Relaxed structures: C2/c SrGa4O7(100) on I-42d MgGeAs2(001)

2 cells of SrGa4O7(100) on 3 of MgGeAs2(001), with [001] along [100]; the film is strained by +4.2% and −3.2% in the plane and +0.0% along its normal. The learned potential PET-MAD placed the film on the substrate, for up to three pairs of terminations. DFT then relaxed up to 6 Å on each side of the interface, with the rest of the substrate held and the rest of the film rigid, and the same atoms of each slab alone.

The interface (48 As, 48 Ga, 24 Ge, 24 Mg, 84 O and 12 Sr atoms), relaxed in r2SCAN+rVV10:
240
Lattice="5.9442 0 0 0 17.8326 0 0 0 56" pbc="T T F"
As 3.683 4.065 7.343
As 3.683 10.009 7.343
As 3.683 15.954 7.343
Mg 5.734 3.307 8.687
Mg 5.734 9.251 8.687
Mg 5.734 15.195 8.687
Ge 3.319 5.505 9.053
Ge 3.319 11.449 9.053
Ge 3.319 17.393 9.053
As 4.549 1.358 10.127
As 4.549 7.302 10.127
As 4.549 13.246 10.127
As 1.437 4.604 10.236
As 1.437 10.548 10.236
As 1.437 16.492 10.236
Ge 0.002 0.025 11.638
Mg 2.975 2.927 11.565
Ge 0.002 5.969 11.638
Mg 2.975 8.871 11.565
Ge 0.002 11.914 11.638
Mg 2.975 14.815 11.565
As 1.339 1.486 12.993
As 4.605 4.458 12.993
As 1.339 7.43 12.993
As 4.605 10.402 12.993
As 1.339 13.374 12.993
As 4.605 16.347 12.993
Mg 2.972 0 14.377
Ge 0 2.972 14.377
Mg 2.972 5.944 14.377
Ge 0 8.916 14.377
Mg 2.972 11.888 14.377
Ge 0 14.861 14.377
As 4.458 1.633 15.761
As 1.486 4.311 15.761
As 4.458 7.577 15.761
As 1.486 10.255 15.761
As 4.458 13.521 15.761
As 1.486 16.2 15.761
Mg 0 0 17.145
Ge 2.972 2.972 17.145
Mg 0 5.944 17.145
Ge 2.972 8.916 17.145
Mg 0 11.888 17.145
Ge 2.972 14.861 17.145
As 1.633 1.486 18.529
As 4.311 4.458 18.529
As 1.633 7.43 18.529
As 4.311 10.402 18.529
As 1.633 13.374 18.529
As 4.311 16.347 18.529
Ge 2.972 0 19.912
Mg 0 2.972 19.912
Ge 2.972 5.944 19.912
Mg 0 8.916 19.912
Ge 2.972 11.888 19.912
Mg 0 14.861 19.912
As 4.458 1.339 21.296
As 1.486 4.605 21.296
As 4.458 7.283 21.296
As 1.486 10.549 21.296
As 4.458 13.228 21.296
As 1.486 16.493 21.296
Ge 0 0 22.68
Mg 2.972 2.972 22.68
Ge 0 5.944 22.68
Mg 2.972 8.916 22.68
Ge 0 11.888 22.68
Mg 2.972 14.861 22.68
As 1.347 13.398 23.968
As 4.524 16.423 24.031
As 4.555 4.508 24.09
As 1.371 7.403 24.058
As 4.604 10.365 24.062
As 1.357 1.484 24.185
Mg 3.022 11.985 25.332
Ge 5.908 14.886 25.26
Ge 5.842 8.737 25.418
Ge 5.908 3.076 25.527
Mg 3.001 6.003 25.603
Mg 3.079 0.05 25.71
As 1.378 10.34 26.567
As 4.346 13.701 26.638
As 1.169 16.275 26.885
As 1.311 4.6 26.986
As 4.613 1.706 27.125
As 4.432 7.69 27.111
Ge 2.525 2.66 27.654
Ge 3.581 9.985 27.74
Mg 0.291 12.371 27.755
Ge 3.619 15.656 27.917
As 1.532 14.497 28.537
As 1.309 10.165 29.01
Mg 5.94 7.821 29.378
As 1.584 1.633 29.46
Mg 0.757 16.916 29.563
Sr 1.703 4.754 30.619
O 1.266 7.067 30.629
O 4.515 8.155 30.634
O 5.124 17.021 30.715
Sr 4.599 1.559 30.813
Sr 4.351 10.445 31.034
O 2.053 16.516 30.995
Sr 1.258 14.226 31.605
Ga 3.826 16.328 31.743
O 3.552 5.544 32.048
O 5.927 3.717 32.142
Ga 4.212 7.217 32.124
Ga 1.199 8.041 32.146
O 2.956 2.912 32.242
O 0.565 9.758 32.157
O 3.623 14.575 32.175
O 2.733 11.942 32.289
O 5.686 12.376 32.265
Ga 1.25 17.29 32.482
O 0.401 1.024 32.592
Ga 1.265 2.571 32.905
Ga 4.264 4.093 32.867
Ga 1.126 11.282 32.92
Ga 4.104 13.038 32.948
O 2.873 8.232 33.043
O 3.074 17.426 33.138
O 5.808 7.149 33.15
O 0.288 15.877 33.166
O 1.399 2.866 34.735
O 4.357 3.92 34.72
O 1.245 11.595 34.752
O 4.225 12.853 34.783
Ga 2.981 8.516 34.909
Ga 5.941 7.029 34.991
Ga 0.16 15.907 34.987
Ga 3.164 17.448 34.983
O 3.738 10.079 35.463
O 3.791 1.184 35.649
Ga 3.078 2.817 35.596
Ga 0.087 3.865 35.628
O 4.25 7.369 35.644
O 1.29 8.242 35.588
Ga 2.956 11.69 35.595
Ga 5.94 12.748 35.603
O 0.813 14.329 35.632
O 0.739 5.532 35.685
O 4.445 16.299 35.689
O 1.477 17.063 35.664
Sr 5.624 0.512 37.162
O 5.622 3.001 37.163
O 2.651 3.615 37.163
Sr 2.649 6.105 37.162
Sr 5.624 9.428 37.162
O 5.622 11.917 37.163
O 2.651 12.531 37.163
Sr 2.649 15.021 37.162
O 1.561 1.131 38.711
Ga 2.263 2.782 38.729
Ga 5.234 3.836 38.728
O 4.53 5.486 38.712
O 1.031 7.337 38.681
O 4.003 8.195 38.681
O 1.561 10.047 38.711
Ga 2.263 11.698 38.729
Ga 5.234 12.752 38.728
O 4.53 14.402 38.712
O 1.031 16.253 38.681
O 4.003 17.111 38.681
Ga 5.284 7.009 39.341
Ga 2.311 8.524 39.341
Ga 5.284 15.925 39.341
Ga 2.311 17.44 39.341
O 3.95 2.76 39.604
O 0.978 3.857 39.603
O 3.95 11.677 39.604
O 0.978 12.773 39.603
O 5.395 7.22 41.198
O 2.424 8.311 41.197
O 5.395 16.136 41.198
O 2.424 17.228 41.197
Ga 4.061 2.548 41.46
Ga 1.089 4.067 41.46
Ga 4.061 11.464 41.46
Ga 1.089 12.983 41.46
O 4.814 1.027 42.093
O 2.369 2.878 42.118
O 5.342 3.734 42.12
O 1.841 5.588 42.092
Ga 1.138 7.238 42.074
Ga 4.109 8.293 42.074
O 4.814 9.943 42.093
O 2.369 11.795 42.118
O 5.342 12.651 42.12
O 1.841 14.504 42.092
Ga 1.138 16.154 42.074
Ga 4.109 17.21 42.074
Sr 0.751 1.647 43.639
Sr 3.725 4.97 43.639
O 3.724 7.459 43.64
O 0.752 8.073 43.639
Sr 0.751 10.563 43.639
Sr 3.725 13.886 43.639
O 3.724 16.375 43.64
O 0.752 16.99 43.639
O 2.704 1.053 45.041
O 2.704 9.969 45.041
O 5.674 5.644 45.079
O 5.674 14.56 45.079
O 5.167 2.884 45.182
Ga 3.424 8.283 45.242
O 5.167 11.8 45.182
Ga 3.424 17.199 45.242
Ga 0.443 7.321 45.285
Ga 0.443 16.237 45.285
O 2.26 3.904 45.681
O 2.26 12.821 45.681
Ga 3.504 2.423 45.814
Ga 3.504 11.34 45.814
Ga 0.357 4.181 45.856
Ga 0.357 13.097 45.856
O 2.146 7.207 46.025
O 5.108 8.456 46.034
O 2.146 16.123 46.025
O 5.108 17.372 46.034
O 3.667 2.767 47.662
O 0.567 3.791 47.695
Ga 2.43 4.182 47.709
O 3.667 11.683 47.662
O 0.567 12.707 47.695
Ga 2.43 13.098 47.709
Ga 2.191 7.205 47.998
Ga 5.142 8.315 48.032
Ga 2.191 16.121 47.998
Ga 5.142 17.231 48.032
Ga 5.385 2.452 48.212
O 0.408 7.008 48.162
Ga 5.385 11.369 48.212
O 0.408 15.925 48.162
O 3.381 8.512 48.278
O 3.381 17.428 48.278
O 3.026 5.622 48.437
O 3.026 14.538 48.437
O 0.054 0.925 48.674
O 0.054 9.841 48.674

The strained slab of C2/c SrGa4O7(100) alone (48 Ga, 84 O and 12 Sr atoms), relaxed in r2SCAN+rVV10:
144
Lattice="5.9442 0 0 0 17.8326 0 0 0 32" pbc="T T F"
O 1.941 7.585 7.038
O 4.915 8.156 7.039
O 1.941 16.502 7.038
O 4.915 17.072 7.039
Sr 1.201 5.334 7.748
Sr 1.201 14.25 7.748
Sr 4.175 1.488 7.753
Sr 4.174 10.404 7.753
Ga 3.523 7.499 8.023
Ga 0.551 8.239 8.027
Ga 3.523 16.416 8.023
Ga 0.551 17.155 8.027
O 3.465 5.752 8.444
O 3.465 14.668 8.444
O 0.487 1.066 8.463
O 0.487 9.982 8.463
O 2.61 3.224 8.555
O 5.583 3.598 8.553
O 2.61 12.14 8.555
O 5.583 12.514 8.553
Ga 1.05 2.538 9.27
Ga 4.023 4.285 9.267
O 0.295 6.927 9.31
O 3.265 8.808 9.309
Ga 1.05 11.455 9.27
Ga 4.023 13.202 9.267
O 0.295 15.843 9.31
O 3.265 17.724 9.309
O 1.21 2.79 11.077
O 4.181 4.038 11.074
Ga 0.16 7.117 11.13
Ga 3.132 8.624 11.13
O 1.209 11.706 11.077
O 4.181 12.954 11.074
Ga 0.16 16.033 11.13
Ga 3.132 17.541 11.13
O 4.433 7.488 11.845
O 1.461 8.253 11.845
O 4.433 16.405 11.845
O 1.461 17.169 11.845
O 3.752 1.277 11.865
Ga 2.935 2.853 11.906
Ga 5.906 3.973 11.907
O 0.778 5.549 11.87
O 3.752 10.193 11.865
Ga 2.935 11.77 11.906
Ga 5.906 12.889 11.907
O 0.778 14.466 11.87
Sr 5.584 0.617 13.44
O 5.583 3.106 13.441
O 2.611 3.72 13.44
Sr 2.61 6.21 13.44
Sr 5.584 9.533 13.44
O 5.583 12.022 13.441
O 2.611 12.636 13.44
Sr 2.61 15.126 13.44
O 1.521 1.236 14.988
Ga 2.224 2.887 15.006
Ga 5.195 3.941 15.006
O 4.49 5.591 14.99
O 0.992 7.442 14.959
O 3.963 8.3 14.959
O 1.521 10.152 14.988
Ga 2.224 11.803 15.006
Ga 5.195 12.857 15.006
O 4.49 14.507 14.99
O 0.992 16.358 14.959
O 3.963 17.216 14.959
Ga 5.244 7.114 15.618
Ga 2.272 8.629 15.618
Ga 5.244 16.03 15.618
Ga 2.272 17.545 15.618
O 3.911 2.865 15.882
O 0.938 3.962 15.88
O 3.911 11.781 15.882
O 0.938 12.878 15.88
O 5.355 7.325 17.476
O 2.384 8.416 17.475
O 5.355 16.241 17.476
O 2.384 17.333 17.475
Ga 4.021 2.653 17.738
Ga 1.049 4.172 17.738
Ga 4.021 11.569 17.738
Ga 1.049 13.088 17.738
O 4.774 1.132 18.37
O 2.329 2.983 18.395
O 5.303 3.839 18.398
O 1.801 5.693 18.37
Ga 1.098 7.343 18.351
Ga 4.07 8.399 18.352
O 4.774 10.048 18.37
O 2.329 11.9 18.395
O 5.303 12.756 18.398
O 1.801 14.609 18.37
Ga 1.098 16.259 18.351
Ga 4.07 17.315 18.352
Sr 0.711 1.752 19.916
Sr 3.686 5.075 19.916
O 3.684 7.564 19.917
O 0.713 8.178 19.917
Sr 0.711 10.668 19.916
Sr 3.686 13.991 19.916
O 3.684 16.48 19.917
O 0.713 17.095 19.917
O 2.664 1.158 21.318
O 2.664 10.074 21.318
O 5.635 5.749 21.357
O 5.635 14.665 21.357
O 5.127 2.989 21.46
Ga 3.384 8.388 21.519
O 5.127 11.905 21.46
Ga 3.384 17.304 21.519
Ga 0.404 7.426 21.563
Ga 0.404 16.342 21.563
O 2.221 4.009 21.958
O 2.221 12.926 21.958
Ga 3.464 2.528 22.092
Ga 0.318 4.286 22.134
Ga 3.464 11.445 22.092
Ga 0.318 13.202 22.134
O 2.107 7.312 22.303
O 5.069 8.561 22.312
O 2.107 16.228 22.303
O 5.069 17.477 22.312
O 3.627 2.872 23.94
O 3.627 11.788 23.94
O 0.527 3.896 23.972
Ga 2.39 4.287 23.986
O 0.527 12.812 23.972
Ga 2.39 13.203 23.986
Ga 2.151 7.31 24.276
Ga 5.103 8.419 24.309
Ga 2.151 16.226 24.276
Ga 5.103 17.336 24.309
O 0.369 7.113 24.44
O 0.369 16.029 24.44
Ga 5.346 2.557 24.489
Ga 5.346 11.474 24.489
O 3.342 8.617 24.556
O 3.342 17.533 24.556
O 2.987 5.727 24.715
O 2.987 14.643 24.715
O 0.015 1.03 24.952
O 0.015 9.946 24.952
